Relaxed point defects in NaGa3Ag2Mg2S8 (P-4)

Each is one defect in a periodic cell, named by the atoms that it adds and removes. Nearby atoms may have rearranged, and its site needn't be the most stable one. Unless it was free, the lattice is the bulk crystal's, which may come from another functional.

Ag in place of one S atom (Ag9Ga12Mg8Na4S31, charge +3), relaxed in r2SCAN:
64
Lattice="-11.6551 0 0 0 -11.6551 0 -5.8275 -5.8275 10.4347" pbc="T T T"
Ga -8.869 -8.698 0.027
Na -11.604 -11.537 0.126
Na -5.945 -5.903 0.075
S -10.166 -4.138 1.133
S -4.085 -10.299 1.197
S -1.689 -7.275 1.235
S -4.116 -4.369 1.164
S -1.697 -1.516 1.181
S -7.623 -1.415 1.332
S -9.94 -10.032 1.525
S -7.785 -7.204 1.56
Ga -8.556 -5.212 2.141
Ag -12.023 -9.041 2.348
Ag -5.83 -2.934 2.417
Ga -2.932 -11.776 2.495
Ga -2.928 -5.815 2.485
Ga -8.78 -11.638 2.678
Ag -11.734 -2.777 2.655
Ag -5.399 -9.171 2.905
S -4.298 -13.053 3.784
S -4.287 -7.078 3.834
S -13.254 -4.49 3.805
S -10.152 -12.931 3.938
S -13.346 -10.45 3.888
Ag -7.58 -7.83 3.938
S -7.485 -4.341 3.864
S -7.398 -10.43 4.103
Mg -2.941 -8.727 5.128
Mg -5.808 -5.668 5.106
Mg -5.695 -11.757 5.242
Mg -11.795 -11.725 5.221
Mg -2.948 -2.902 5.167
Mg -8.826 -14.463 5.298
Mg -12.063 -5.557 5.543
Mg -8.319 -9.5 6.319
S -7.167 -7.287 6.381
S -4.497 -10.045 6.505
S -13.001 -7.477 6.523
S -4.531 -4.215 6.518
S -13.06 -13.257 6.587
S -7.123 -13.2 6.574
S -10.555 -10.234 6.641
S -10.407 -4.226 6.581
Ag -8.971 -11.964 7.721
Ga -5.723 -8.595 7.746
Ag -14.459 -5.709 7.696
Ag -14.576 -11.603 7.843
Ag -8.764 -5.788 7.782
Ga -11.743 -14.555 7.922
Ga -5.83 -14.572 7.881
Ga -11.736 -8.787 7.932
S -7.418 -9.818 8.752
S -10.22 -7.501 9.026
S -16.045 -7.295 9.002
S -7.305 -15.809 9.098
S -16.051 -13.307 9.142
S -13.208 -15.73 9.232
S -10.281 -13.415 9.242
S -13.237 -9.898 9.244
Na -6.002 -11.538 10.184
Ga -8.786 -8.708 10.306
Ga -14.682 -8.519 10.333
Ga -8.724 -14.603 10.41
Na -11.725 -5.868 10.394

Ag in place of one S atom (Ag9Ga12Mg8Na4S31, charge -1), loosely relaxed in r2SCAN:
64
Lattice="-11.6551 0 0 0 -11.6551 0 -5.8275 -5.8275 10.4347" pbc="T T T"
Ga -2.882 -2.843 0.015
Na -5.939 -11.617 0.133
Ga -8.753 -2.871 0.058
Na -11.235 -11.361 0.391
S -7.451 -7.197 1.147
S -1.768 -7.172 1.158
S -4.089 -10.143 1.342
S -9.972 -4.366 1.303
S -4.13 -4.243 1.336
S -1.612 -1.385 1.258
S -7.652 -1.47 1.434
Ag -9.816 -9.493 2.06
Ga -8.661 -5.847 2.458
Ga -2.951 -5.773 2.548
Ga -2.896 -11.667 2.566
Ag -5.968 -8.714 2.587
Ag -11.686 -2.888 2.625
Ag -5.912 -2.873 2.647
Ga -9.071 -11.724 2.76
Ag -12.21 -8.43 2.893
S -10.038 -7.274 3.756
S -4.243 -7.164 3.829
S -4.212 -12.982 3.898
S -7.31 -10.432 3.948
S -13.209 -4.561 3.888
S -7.389 -4.605 3.892
S -13.23 -10.404 3.977
S -10.115 -13.259 4.158
Mg -11.614 -5.923 5.134
Mg -11.574 -11.71 5.247
Mg -8.655 -8.838 5.204
Mg -2.934 -8.73 5.235
Mg -5.809 -5.899 5.182
Mg -14.546 -2.945 5.244
Mg -5.76 -11.68 5.273
Mg -8.718 -3.131 5.339
S -12.92 -13.267 6.525
S -7.152 -13.283 6.492
S -12.951 -7.401 6.52
S -4.53 -4.319 6.489
S -10.339 -10.063 6.564
S -4.523 -10.014 6.569
S -7.144 -7.388 6.553
S -10.353 -4.468 6.589
Ag -14.325 -11.453 7.666
Ga -11.668 -14.685 7.829
Ga -5.789 -14.552 7.793
Ag -8.67 -11.633 7.768
Ag -14.541 -5.812 7.847
Ga -11.622 -8.685 7.884
Ga -5.823 -8.674 7.904
Ag -8.612 -5.792 7.926
S -15.93 -13.174 8.709
S -10.095 -13.458 8.992
S -13.169 -15.743 9.133
S -7.302 -9.916 9.146
S -7.121 -15.802 9.223
S -13.083 -9.869 9.182
S -16.032 -7.456 9.198
S -10.18 -7.455 9.178
Ga -14.85 -14.497 10.31
Na -17.374 -11.702 10.281
Na -11.482 -11.646 10.297
Ga -8.713 -14.623 10.377

Ag in place of one S atom (Ag9Ga12Mg8Na4S31, charge -3), loosely relaxed in r2SCAN:
64
Lattice="-11.6551 0 0 0 -11.6551 0 -5.8275 -5.8275 10.4347" pbc="T T T"
Na -5.95 -5.9 0.045
Na -5.662 -11.457 0.098
Na -0.226 -6.081 0.243
S -10.081 -4.11 0.997
S -7.51 -1.423 1.196
S -10.013 -10.333 1.301
S -3.843 -10.01 1.309
S -7.663 -7.466 1.331
S -3.999 -4.465 1.259
S -1.702 -1.495 1.323
Ag -5.794 -8.847 2.393
Ag -5.749 -2.945 2.395
Ga -2.918 -11.612 2.541
S -12.733 -7.128 2.548
Ga -8.731 -11.719 2.576
Ag -11.655 -2.944 2.664
Ga -2.778 -5.699 2.841
Ga -9.483 -4.901 3.106
Ag -9.332 -7.387 3.175
Ag -11.225 -9.154 3.471
S -4.34 -12.925 3.786
S -7.358 -10.437 3.858
S -4.375 -7.022 3.865
S -7.401 -4.17 3.919
S -10.042 -12.992 3.982
S -13.248 -10.521 4.068
S -13.274 -4.249 4.144
Mg -11.55 -6.123 4.585
Mg -2.844 -8.603 5.008
Mg -6.03 -5.778 5.134
Mg -5.783 -11.622 5.21
Mg -8.924 -9.009 5.224
Mg -3.052 -14.379 5.256
Mg -11.632 -11.752 5.359
Mg -8.72 -14.491 5.512
S -10.495 -4.355 6.348
S -7.241 -7.51 6.385
S -12.807 -7.405 6.382
S -4.587 -4.24 6.395
S -4.462 -10.009 6.455
S -13.093 -13.198 6.622
S -7.055 -13.089 6.648
S -10.33 -10.29 6.797
Ag -14.525 -5.852 7.454
Ag -8.899 -5.929 7.58
Ga -5.842 -8.715 7.749
Ga -11.796 -14.719 7.757
Ga -5.831 -14.649 7.824
Ga -11.66 -8.753 7.833
Ag -14.731 -11.642 7.901
Ag -8.745 -11.861 8.177
S -7.402 -15.883 8.81
S -16.042 -7.348 8.874
S -13.237 -15.98 9.028
S -10.442 -13.542 9.071
S -13.184 -9.879 9.101
S -7.223 -9.943 9.132
S -16.061 -13.467 9.185
S -10.204 -7.537 9.153
Ga -14.636 -8.533 10.248
Ga -8.334 -14.079 10.273
Na -5.971 -5.791 10.308
Ga -14.562 -14.726 10.428
Ga -8.708 -8.755 10.411

Ag in place of one S atom (Ag9Ga12Mg8Na4S31, charge +2, atomic moments summing to 0.6 μB), loosely relaxed in r2SCAN:
64
Lattice="-11.6551 0 0 0 -11.6551 0 -5.8275 -5.8275 10.4347" pbc="T T T"
Na -11.363 -11.377 0.474
S -1.744 -7.293 1.217
S -1.683 -1.427 1.212
S -4.125 -10.201 1.275
S -7.568 -7.357 1.265
S -10.015 -4.359 1.301
S -4.13 -4.323 1.276
S -7.555 -1.506 1.328
Ag -9.109 -9.329 2.123
Ga -2.923 -11.692 2.518
Ga -8.766 -5.777 2.529
Ga -2.943 -5.83 2.518
Ag -11.793 -2.94 2.547
Ag -5.783 -8.813 2.596
Ag -5.802 -2.921 2.618
Ga -8.709 -11.877 2.751
Ag -11.891 -8.553 2.799
S -13.214 -10.386 3.846
S -10.027 -7.247 3.839
S -4.268 -7.163 3.829
S -7.393 -4.549 3.838
S -10.186 -13.067 3.923
S -4.253 -12.957 3.879
S -13.234 -4.581 3.862
S -7.445 -10.359 3.964
Mg -11.692 -11.67 5.24
Mg -2.943 -8.768 5.178
Mg -11.69 -5.91 5.173
Mg -5.819 -5.865 5.156
Mg -8.761 -3.007 5.208
Mg -2.915 -2.953 5.17
Mg -5.779 -11.702 5.288
Mg -8.744 -8.757 5.436
S -12.987 -13.259 6.525
S -7.174 -13.28 6.504
S -12.992 -7.449 6.512
S -10.354 -4.371 6.495
S -4.53 -4.3 6.478
S -10.405 -10.127 6.58
S -4.557 -10.033 6.569
S -7.118 -7.347 6.558
Ag -14.557 -11.6 7.719
Ag -14.658 -5.943 7.73
Ga -5.879 -14.667 7.774
Ga -11.63 -14.624 7.762
Ag -8.747 -11.691 7.781
Ga -11.7 -8.755 7.883
Ga -5.847 -8.667 7.918
Ag -8.713 -5.803 7.857
S -13.167 -15.842 9.007
S -16.073 -13.316 8.98
S -10.163 -13.451 9.052
S -7.352 -9.933 9.066
S -10.212 -7.523 9.095
S -7.185 -15.874 9.206
S -13.19 -9.958 9.153
S -16.086 -7.439 9.249
Ga -14.46 -14.372 10.043
Ga -8.727 -14.639 10.374
Na -11.598 -11.683 10.355
Na -5.869 -11.633 10.359
Ga -14.638 -8.746 10.427
Ga -8.753 -8.718 10.39
Na -11.691 -5.833 10.432

Ag in place of one Mg atom (Ag9Ga12Mg7Na4S32, charge -1), relaxed in r2SCAN:
64
Lattice="-11.6551 0 0 0 -11.6551 0 -5.8275 -5.8275 10.4347" pbc="T T T"
Na -5.832 -11.638 0.013
Ga -8.742 -8.745 0.005
Na -11.636 -5.831 0.005
S -9.942 -10.193 1.298
S -4.106 -10.172 1.317
S -7.538 -7.289 1.286
S -1.71 -7.303 1.305
S -9.953 -4.324 1.309
S -4.118 -4.341 1.321
S -7.525 -1.498 1.298
S -1.702 -1.484 1.312
Ga -8.704 -11.654 2.579
Ga -2.908 -11.661 2.581
Ag -11.654 -8.758 2.599
Ag -5.849 -8.725 2.594
Ga -8.776 -5.835 2.575
Ga -2.915 -5.829 2.579
Ag -11.654 -2.91 2.625
Ag -5.842 -2.919 2.621
S -7.326 -10.398 3.826
S -10.149 -7.092 3.823
S -10.076 -12.956 3.894
S -4.246 -12.972 3.895
S -13.221 -10.358 3.897
S -4.255 -7.133 3.891
S -13.229 -4.522 3.897
S -7.403 -4.535 3.892
Mg -11.643 -11.654 5.228
Mg -5.831 -11.657 5.198
Mg -14.567 -8.746 5.221
Ag -8.733 -8.736 5.198
Mg -11.648 -5.84 5.201
Mg -5.833 -5.837 5.222
Mg -14.565 -2.919 5.215
Mg -8.74 -2.92 5.209
S -12.963 -13.235 6.532
S -7.132 -13.225 6.536
S -4.539 -10.081 6.528
S -12.953 -7.404 6.536
S -10.356 -4.263 6.535
S -4.525 -4.249 6.526
S -10.393 -10.144 6.594
S -7.095 -7.332 6.596
Ag -14.581 -11.651 7.774
Ag -8.741 -11.647 7.806
Ga -5.839 -8.709 7.846
Ag -14.575 -5.836 7.777
Ag -8.762 -5.845 7.815
Ga -11.659 -14.577 7.852
Ga -5.829 -14.567 7.852
Ga -11.651 -8.779 7.851
S -13.147 -15.781 9.108
S -7.308 -15.771 9.119
S -15.996 -13.365 9.108
S -10.177 -13.375 9.118
S -13.16 -9.963 9.116
S -7.294 -9.947 9.132
S -15.985 -7.533 9.115
S -10.198 -7.541 9.14
Ga -8.738 -14.57 10.432
Na -11.645 -11.642 10.414
Ga -14.568 -8.744 10.427
Ga -8.74 -8.743 10.422
Na -5.825 -5.838 10.412

Ag in place of one Ga atom (Ag9Ga11Mg8Na4S32, charge -2), relaxed in r2SCAN:
64
Lattice="-11.6551 0 0 0 -11.6551 0 -5.8275 -5.8275 10.4347" pbc="T T T"
Ga -8.739 -2.917 -0.001
Ga -2.912 -2.914 0.001
Na -5.847 -11.635 0.05
Na -11.627 -5.845 0.053
S -1.715 -7.318 1.349
S -4.122 -4.354 1.301
S -9.92 -4.333 1.339
S -7.559 -1.491 1.332
S -1.7 -1.468 1.295
S -4.111 -10.165 1.358
S -10.081 -10.279 1.466
S -7.39 -7.193 1.464
Ga -8.849 -11.682 2.6
Ga -2.909 -11.666 2.595
Ga -8.632 -5.804 2.602
Ga -2.919 -5.824 2.593
Ag -11.662 -2.918 2.603
Ag -5.831 -2.908 2.601
Ag -5.851 -8.75 2.683
Ag -11.657 -8.749 2.678
S -4.245 -12.986 3.906
S -13.251 -10.377 3.946
S -7.413 -10.41 3.906
S -10.068 -7.085 3.898
S -4.23 -7.115 3.939
S -13.234 -4.505 3.904
S -10.119 -13.026 3.954
S -7.359 -4.461 3.956
Mg -8.741 -8.745 5.136
Mg -11.64 -11.662 5.226
Mg -5.832 -11.676 5.21
Mg -14.568 -8.744 5.22
Mg -11.649 -5.824 5.201
Mg -5.839 -5.831 5.222
Mg -8.744 -2.922 5.213
Mg -14.566 -14.574 5.297
S -12.902 -13.244 6.529
S -7.204 -13.197 6.477
S -10.333 -10.072 6.529
S -4.549 -10.062 6.489
S -12.94 -7.42 6.494
S -7.154 -7.413 6.529
S -10.29 -4.299 6.474
S -4.58 -4.246 6.525
Ag -14.568 -11.676 7.719
Ag -14.572 -5.807 7.735
Ga -11.627 -14.68 7.834
Ga -5.86 -14.469 7.829
Ag -8.749 -11.652 7.808
Ga -5.836 -8.752 7.843
Ga -11.651 -8.734 7.844
Ag -8.738 -5.833 7.81
S -13.029 -15.909 8.969
S -16.118 -13.222 8.955
S -7.32 -15.757 9.102
S -10.159 -13.392 9.096
S -7.299 -9.957 9.141
S -13.145 -9.944 9.08
S -15.991 -7.549 9.076
S -10.185 -7.531 9.139
Ag -14.578 -14.55 10.43
Ga -8.741 -14.573 10.433
Na -11.658 -11.674 10.382
Na -5.801 -5.81 10.384

Ag in place of one Ga atom (Ag9Ga11Mg8Na4S32, charge -1, atomic moments summing to 0.7 μB), relaxed in r2SCAN:
64
Lattice="-11.6551 0 0 0 -11.6551 0 -5.8275 -5.8275 10.4347" pbc="T T T"
Ga -2.913 -8.737 0.013
Ga -2.911 -2.914 0
Na -5.805 -11.663 0.085
Na -11.649 -5.82 0.051
S -9.919 -4.336 1.328
S -4.118 -4.35 1.307
S -7.555 -1.499 1.326
S -1.698 -1.474 1.298
S -10.065 -10.3 1.397
S -4.105 -10.153 1.37
S -1.701 -7.319 1.355
S -7.396 -7.214 1.437
Ga -8.819 -11.696 2.592
Ga -2.897 -11.663 2.59
Ag -11.623 -8.776 2.646
Ga -8.646 -5.801 2.586
Ga -2.916 -5.821 2.589
Ag -11.657 -2.921 2.596
Ag -5.829 -2.913 2.608
Ag -5.837 -8.735 2.695
S -10.122 -13.006 3.94
S -4.24 -12.973 3.901
S -13.215 -10.365 3.923
S -7.42 -10.389 3.888
S -10.066 -7.104 3.878
S -4.236 -7.111 3.937
S -13.229 -4.507 3.899
S -7.375 -4.473 3.949
Mg -11.649 -11.671 5.248
Mg -5.842 -11.672 5.193
Mg -14.562 -8.742 5.217
Mg -8.74 -8.742 5.163
Mg -11.647 -5.828 5.189
Mg -5.837 -5.821 5.231
Mg -8.763 -2.923 5.218
Mg -14.57 -14.576 5.268
S -7.2 -13.2 6.478
S -10.342 -10.071 6.532
S -4.547 -10.077 6.491
S -12.94 -7.404 6.511
S -7.144 -7.409 6.532
S -10.326 -4.295 6.506
S -4.566 -4.24 6.543
S -12.932 -13.249 6.56
Ag -14.586 -11.665 7.732
Ag -14.55 -5.805 7.734
Ga -5.877 -14.483 7.829
Ag -8.753 -11.652 7.803
Ga -5.835 -8.755 7.845
Ag -8.734 -5.829 7.804
Ga -11.638 -14.655 7.871
Ga -11.647 -8.733 7.853
S -13.041 -15.919 9.041
S -16.123 -13.225 8.977
S -7.328 -15.749 9.106
S -10.166 -13.384 9.112
S -7.307 -9.956 9.13
S -13.147 -9.948 9.079
S -15.981 -7.548 9.066
S -10.176 -7.529 9.132
Na -5.833 -5.842 10.346
Ag -14.597 -14.552 10.417
Na -11.652 -11.652 10.389
Ga -14.569 -8.746 10.423

Mg in place of one S atom (Ag8Ga12Mg9Na4S31, charge +2), relaxed in r2SCAN:
64
Lattice="-11.6551 0 0 0 -11.6551 0 -5.8275 -5.8275 10.4347" pbc="T T T"
Na -11.641 -11.523 0.052
Na -5.974 -5.792 0.146
Ga -8.737 -2.822 0.085
S -1.717 -7.208 1.18
S -4.099 -4.312 1.225
S -1.719 -1.433 1.243
S -4.141 -10.148 1.33
S -10.022 -4.279 1.267
S -7.511 -1.39 1.408
S -9.92 -10.05 1.518
S -7.69 -7.319 1.455
Ag -12.035 -8.926 2.336
Ga -2.905 -5.769 2.526
Ag -11.72 -2.881 2.541
Ga -2.954 -11.673 2.551
Ag -5.802 -8.703 2.604
Ag -5.8 -2.959 2.596
Ga -8.76 -11.723 2.742
Ga -9.172 -5.691 2.898
Mg -8.985 -8.44 3.181
S -4.251 -7.069 3.835
S -4.284 -12.962 3.874
S -13.278 -10.387 3.912
S -13.203 -4.516 3.857
S -7.458 -4.447 3.855
S -10.139 -13.008 3.953
S -7.523 -10.24 4.123
Mg -11.512 -5.81 5.026
Mg -5.828 -5.723 5.106
Mg -11.747 -11.731 5.223
Mg -5.707 -11.596 5.247
Mg -2.899 -8.661 5.166
Mg -2.924 -2.93 5.19
Mg -8.695 -14.537 5.276
S -12.841 -7.355 6.39
S -10.483 -10.128 6.536
Mg -8.211 -9.404 6.52
S -7.032 -7.29 6.515
S -10.36 -4.251 6.494
S -4.553 -4.223 6.517
S -13.04 -13.247 6.573
S -7.107 -13.11 6.561
S -4.463 -9.975 6.565
Ag -9.08 -11.99 7.636
Ag -14.494 -5.817 7.613
Ag -8.725 -5.789 7.719
Ga -11.731 -14.627 7.831
Ga -5.833 -14.541 7.854
Ag -14.572 -11.607 7.851
Ga -11.715 -8.707 7.862
Ga -5.645 -8.521 7.892
S -7.34 -9.807 8.874
S -10.169 -7.491 9.019
S -13.183 -15.841 9.122
S -7.348 -15.736 9.092
S -16.018 -13.341 9.14
S -10.37 -13.401 9.212
S -13.174 -9.863 9.167
S -15.891 -7.338 9.175
Na -5.875 -11.516 10.247
Ga -8.793 -14.553 10.404
Ga -14.544 -14.537 10.362
Ga -8.757 -8.677 10.358
Na -11.624 -5.834 10.422

Mg in place of one S atom (Ag8Ga12Mg9Na4S31, charge +4), relaxed in r2SCAN:
64
Lattice="-11.6551 0 0 0 -11.6551 0 -5.8275 -5.8275 10.4347" pbc="T T T"
Na -11.669 -11.581 0.028
Na -6.031 -6.008 0.266
S -9.994 -4.122 1.148
S -1.661 -7.236 1.245
S -4.124 -4.412 1.159
S -1.76 -1.467 1.187
S -4.142 -10.137 1.261
S -7.426 -1.452 1.296
S -9.935 -10.144 1.523
S -7.962 -7.346 1.824
Ag -12.094 -9.091 2.291
Ga -8.522 -5.202 2.321
Ga -2.99 -11.695 2.48
Ga -2.91 -5.794 2.516
Ag -5.777 -3.044 2.482
Ag -11.739 -2.78 2.542
Ga -8.682 -11.859 2.663
Ag -5.713 -8.883 2.776
Mg -9.129 -8.846 3.436
S -4.331 -13.002 3.771
S -4.265 -7.076 3.821
S -13.245 -4.43 3.796
S -10.113 -13.037 3.92
S -13.341 -10.456 3.907
S -7.399 -10.398 4.048
S -7.418 -4.377 4.002
Mg -2.953 -14.493 5.144
Mg -2.966 -8.726 5.128
Mg -11.72 -11.725 5.178
Mg -5.743 -5.758 5.185
Mg -5.653 -11.723 5.275
Mg -8.797 -14.496 5.394
Mg -12.135 -5.442 5.614
S -10.39 -9.947 6.235
Mg -8.016 -9.521 6.466
S -13.018 -7.437 6.497
S -7.056 -7.306 6.49
S -4.522 -4.159 6.527
S -13.009 -13.218 6.557
S -7.138 -13.112 6.595
S -4.516 -10.008 6.557
S -10.39 -4.237 6.666
Ag -9.101 -11.838 7.584
Ag -14.461 -5.658 7.707
Ag -14.569 -11.59 7.786
Ga -11.661 -8.752 7.796
Ag -8.672 -5.815 7.796
Ga -11.718 -14.495 7.931
Ga -5.838 -14.518 7.882
Ga -5.66 -8.522 7.877
S -7.328 -9.835 8.877
S -10.169 -7.541 8.978
S -7.324 -15.723 9.113
S -16.034 -13.264 9.15
S -13.07 -9.974 9.142
S -15.891 -7.305 9.102
S -10.284 -13.278 9.21
S -13.173 -15.692 9.262
Na -5.907 -11.504 10.307
Ga -8.791 -8.733 10.329
Ga -14.465 -8.589 10.293
Na -11.585 -5.821 10.321
Ga -14.701 -14.515 10.421
Ga -8.755 -14.511 10.408

Mg in place of one S atom (Ag8Ga12Mg9Na4S31, charge -2), relaxed in r2SCAN:
64
Lattice="-11.6551 0 0 0 -11.6551 0 -5.8275 -5.8275 10.4347" pbc="T T T"
Ga -2.87 -8.73 0.005
Ga -8.643 -3.018 0.042
Ga -2.895 -2.884 0.027
Na -11.569 -6.016 0.054
Na -5.934 -6.015 0.098
Na -11.344 -11.282 0.435
S -4.086 -4.425 1.236
S -4.174 -10.17 1.262
S -7.768 -7.443 1.34
S -7.325 -1.752 1.322
S -1.719 -1.375 1.298
S -1.673 -7.398 1.45
S -9.93 -4.404 1.354
Ga -8.915 -11.78 2.144
Mg -9.339 -9.139 2.313
Ga -3.042 -11.66 2.592
Ag -11.876 -9.32 2.611
Ag -5.862 -8.704 2.614
Ga -8.682 -5.836 2.643
Ga -2.892 -5.84 2.581
Ag -5.666 -3.09 2.648
Ag -11.714 -2.919 2.613
S -10.047 -13.087 3.813
S -4.364 -12.97 3.925
S -7.514 -10.175 3.948
S -4.288 -7.114 3.893
S -7.303 -4.556 3.921
S -13.244 -4.516 3.931
S -13.571 -10.439 4.141
S -9.955 -7.08 4.083
Mg -11.497 -11.502 4.88
Mg -8.713 -2.934 5.096
Mg -5.917 -11.516 5.177
Mg -14.536 -14.479 5.268
Mg -3.007 -8.636 5.323
Mg -11.655 -5.811 5.264
Mg -5.794 -5.839 5.278
Mg -8.641 -8.653 5.49
S -12.749 -13.138 6.337
S -7.227 -13.164 6.424
S -10.35 -10.07 6.543
S -10.235 -4.257 6.48
S -4.518 -4.222 6.518
S -4.608 -9.986 6.59
S -12.98 -7.361 6.614
S -7.062 -7.284 6.754
Ag -14.428 -11.598 7.493
Ga -11.519 -14.491 7.716
Ga -5.882 -14.447 7.729
Ag -8.681 -11.558 7.824
Ga -11.66 -8.768 7.88
Ag -8.746 -5.718 7.932
Ga -5.783 -8.676 8.033
Ag -14.614 -5.746 7.986
S -15.996 -13.176 8.734
S -12.981 -15.647 8.945
S -10.08 -13.31 9.101
S -13.116 -10.059 9.072
S -10.169 -7.536 9.127
S -7.188 -15.73 9.163
S -7.237 -9.959 9.244
S -15.979 -7.497 9.339
Ga -15.111 -15.065 9.934
Na -11.787 -5.816 10.375

Mg in place of one S atom (Ag8Ga12Mg9Na4S31, charge -4), relaxed in r2SCAN:
64
Lattice="-11.6551 0 0 0 -11.6551 0 -5.8275 -5.8275 10.4347" pbc="T T T"
Na -5.705 -11.458 0.043
Ga -2.907 -2.879 0.022
Na -0.05 -6.134 0.081
Na -11.376 -11.222 0.308
S -7.538 -7.132 1.215
S -4.068 -4.425 1.233
S -7.322 -1.722 1.158
S -9.971 -4.379 1.256
S -1.8 -1.304 1.287
S -1.845 -7.554 1.411
Ga -9.057 -11.931 2.05
S -4.983 -10.705 2.439
Mg -9.642 -9.303 2.368
Ga -2.872 -5.934 2.52
Ag -11.739 -2.821 2.517
Ag -12.181 -9.439 2.647
Ga -8.641 -5.719 2.555
Ag -5.746 -3.059 2.574
Ag -6.152 -8.456 2.831
Ga -3.182 -11.921 2.854
S -13.139 -4.598 3.796
S -10.005 -13.207 3.855
S -7.859 -10.168 3.915
S -9.942 -7.085 3.87
S -4.315 -7.042 3.943
S -7.346 -4.491 3.96
S -4.248 -13.43 4.153
S -13.668 -10.64 4.353
Mg -5.849 -11.509 4.675
Mg -11.382 -11.409 4.698
Mg -11.607 -5.879 5.139
Mg -8.691 -14.582 5.306
Mg -3.077 -8.682 5.252
Mg -5.8 -5.754 5.315
Mg -14.306 -3.072 5.346
Mg -8.726 -8.567 5.452
S -12.662 -13.195 6.272
S -7.032 -13.087 6.303
S -10.358 -10.031 6.524
S -4.728 -10.014 6.454
S -12.978 -7.378 6.494
S -10.286 -4.374 6.5
S -4.358 -4.312 6.569
S -7.113 -7.258 6.712
Ag -14.413 -11.607 7.289
Ga -5.671 -14.389 7.646
Ga -11.518 -14.489 7.722
Ag -8.598 -11.572 7.697
Ga -11.683 -8.739 7.831
Ga -5.826 -8.706 7.93
Ag -14.45 -5.821 7.99
Ag -8.67 -5.626 8.039
S -15.864 -13.077 8.765
S -9.993 -13.332 8.892
S -13.175 -10.043 8.94
S -13.012 -15.619 9.029
S -6.971 -15.635 8.98
S -10.186 -7.528 9.106
S -7.248 -9.951 9.224
S -16.008 -7.502 9.228
Na -11.556 -11.73 10.21
Ga -9.01 -15.118 10.334
Ga -14.836 -14.631 10.263
Ga -14.502 -8.844 10.371

Mg in place of one S atom (Ag8Ga12Mg9Na4S31, charge +1, atomic moments summing to 0.5 μB), loosely relaxed in r2SCAN:
64
Lattice="-11.6551 0 0 0 -11.6551 0 -5.8275 -5.8275 10.4347" pbc="T T T"
Ga -2.943 -8.744 0.002
Ga -8.751 -2.762 0.021
Na -11.682 -11.537 0.056
Na -6.043 -5.853 0.174
S -1.69 -7.262 1.236
S -4.109 -4.345 1.177
S -10.033 -4.206 1.176
S -1.735 -1.468 1.245
S -4.142 -10.154 1.356
S -7.504 -1.377 1.367
S -9.955 -10.113 1.474
S -7.78 -7.333 1.535
Ga -2.902 -5.78 2.504
Ag -5.74 -2.899 2.536
Ga -2.932 -11.669 2.558
Ag -5.844 -8.699 2.606
Ag -11.721 -2.909 2.56
Ga -8.772 -11.706 2.693
Ag -11.85 -8.468 2.91
Ga -9.223 -5.5 2.94
Mg -9.161 -8.428 3.238
S -4.256 -7.072 3.829
S -7.387 -4.353 3.836
S -10.119 -13.013 3.94
S -4.253 -12.961 3.893
S -13.245 -10.383 3.888
S -13.193 -4.565 3.856
S -7.54 -10.249 4.111
Mg -11.423 -6.031 4.822
Mg -5.837 -5.715 5.084
Mg -11.735 -11.734 5.206
Mg -5.731 -11.597 5.226
Mg -14.531 -8.668 5.152
Mg -14.548 -2.959 5.185
Mg -8.703 -14.547 5.293
S -12.847 -7.353 6.403
S -10.412 -4.301 6.414
S -4.459 -9.987 6.544
Mg -8.266 -9.405 6.473
S -7.057 -7.298 6.477
S -4.548 -4.227 6.505
S -13.021 -13.262 6.566
S -7.099 -13.118 6.574
S -10.498 -10.221 6.636
Ag -14.461 -5.783 7.598
Ag -8.745 -5.754 7.656
Ga -11.713 -14.669 7.81
Ag -9.008 -11.997 7.754
Ag -14.558 -11.618 7.847
Ga -5.654 -8.525 7.846
Ga -5.813 -14.545 7.859
Ga -11.727 -8.72 7.853
S -7.342 -9.818 8.844
S -10.158 -7.494 8.985
S -13.172 -15.839 9.137
S -7.356 -15.741 9.072
S -16 -13.358 9.148
S -15.921 -7.299 9.109
S -10.37 -13.448 9.234
S -13.178 -9.86 9.173
Na -5.889 -11.545 10.262
Ga -8.768 -8.692 10.331
Ga -14.561 -14.58 10.423
Na -11.591 -5.832 10.402

Mg in place of one S atom (Ag8Ga12Mg9Na4S31, charge +3, atomic moments summing to 0.5 μB), relaxed in r2SCAN:
64
Lattice="-11.6551 0 0 0 -11.6551 0 -5.8275 -5.8275 10.4347" pbc="T T T"
Ga -8.738 -2.797 0.028
Na -11.637 -11.513 0.098
Na -5.903 -5.764 0.084
S -1.694 -7.216 1.215
S -10.046 -4.258 1.223
S -4.093 -4.314 1.236
S -1.727 -1.441 1.222
S -4.134 -10.157 1.318
S -7.599 -7.332 1.385
S -7.512 -1.417 1.391
S -9.885 -10.024 1.517
Ag -12.02 -8.972 2.32
Ga -2.953 -11.686 2.537
Ga -2.909 -5.782 2.527
Ga -8.826 -5.604 2.538
Ag -11.721 -2.832 2.537
Ag -5.776 -2.931 2.57
Ga -8.747 -11.739 2.722
Ag -5.753 -8.774 2.676
Mg -8.84 -8.479 3.139
S -4.246 -7.078 3.842
S -13.238 -4.454 3.832
S -10.143 -13.001 3.935
S -4.294 -12.954 3.865
S -13.282 -10.406 3.898
S -7.42 -4.446 3.858
S -7.493 -10.275 4.114
Mg -2.935 -8.719 5.145
Mg -5.798 -5.75 5.133
Mg -2.954 -14.545 5.196
Mg -11.751 -11.729 5.22
Mg -8.735 -14.535 5.262
Mg -5.708 -11.632 5.275
Mg -11.908 -5.599 5.418
S -10.496 -10.127 6.531
Mg -8.226 -9.409 6.505
S -12.96 -7.431 6.474
S -7.057 -7.296 6.5
S -4.557 -4.214 6.518
S -13.026 -13.251 6.578
S -7.134 -13.142 6.552
S -4.488 -9.993 6.573
S -10.339 -4.242 6.566
Ag -9.055 -11.946 7.654
Ag -14.556 -5.8 7.661
Ag -14.57 -11.612 7.815
Ag -8.696 -5.809 7.781
Ga -11.705 -14.578 7.874
Ga -5.854 -14.549 7.854
Ga -11.716 -8.744 7.892
Ga -5.675 -8.536 7.881
S -7.365 -9.822 8.863
S -10.191 -7.501 9.027
S -13.169 -15.836 9.118
S -7.332 -15.743 9.119
S -16.027 -13.327 9.118
S -10.324 -13.379 9.231
S -13.196 -9.896 9.174
S -15.947 -7.341 9.184
Na -5.906 -11.531 10.228
Ga -14.575 -14.551 10.299
Ga -8.768 -8.686 10.35
Ga -8.769 -14.551 10.427
Na -11.627 -5.835 10.433
